Relaxed surfaces of RbCs2Ag3Bi2 (R-3m)

Miller indices refer to the conventional cell with roughly a = 6.7 Å, c = 23.1 Å. A slab's termination, or an adsorbate's site, needn't be the most stable one. Unless it was free, the lattice is the bulk crystal's, which may come from another functional.

A (0001) slab (12 Ag, 8 Bi, 8 Cs and 4 Rb atoms), relaxed in r2SCAN:
32
Lattice="6.7218 0 0 0 11.6425 0 0 0 32.0215" pbc="T T F"
Rb 0 11.614 9.524
Cs 3.361 2.255 9.794
Cs 0 7.531 9.799
Bi 3.361 9.78 10.047
Bi 0 3.819 10.157
Ag 3.361 7.877 12.133
Ag 1.66 4.796 12.177
Ag 5.062 4.796 12.177
Ag 1.874 10.578 12.302
Ag 4.848 10.578 12.302
Ag 0 2.113 12.352
Cs 3.361 1.945 14.036
Cs 0 7.75 14.036
Bi 3.361 5.877 14.1
Bi 0 11.593 14.122
Rb 0 3.913 15.984
Rb 3.361 9.669 16.038
Bi 3.361 1.99 17.9
Bi 0 7.706 17.922
Cs 3.361 5.833 17.985
Cs 0 11.638 17.985
Ag 1.487 3.005 19.72
Ag 5.235 3.005 19.72
Ag 3.361 11.47 19.669
Ag 1.701 8.787 19.844
Ag 5.021 8.787 19.844
Ag 0 5.706 19.889
Bi 3.361 9.764 21.865
Bi 0 3.803 21.975
Cs 3.361 6.052 22.223
Cs 0 11.328 22.228
Rb 3.361 1.969 22.498

A (0001) slab (6 Ag, 4 Bi, 4 Cs and 2 Rb atoms), relaxed in r2SCAN with the first 8 atoms held:
16
Lattice="6.7218 0 0 -3.3609 5.8212 0 0 0 30.1204" pbc="T T F"
Ag 0 1.94 12.1
Ag -1.68 4.851 12.1
Ag 1.68 4.851 12.1
Bi 0 0 14.11
Cs 3.361 1.94 14.083
Rb 0 3.881 16.011
Cs 0 0 17.939
Bi 3.361 1.94 17.912
Rb 0 0 8.993
Bi 0 3.881 10.016
Cs 3.361 1.94 10.17
Ag -1.548 2.987 19.761
Ag 1.548 2.987 19.761
Ag 0 5.669 19.761
Bi 0 3.881 21.872
Cs 0 0 22.355
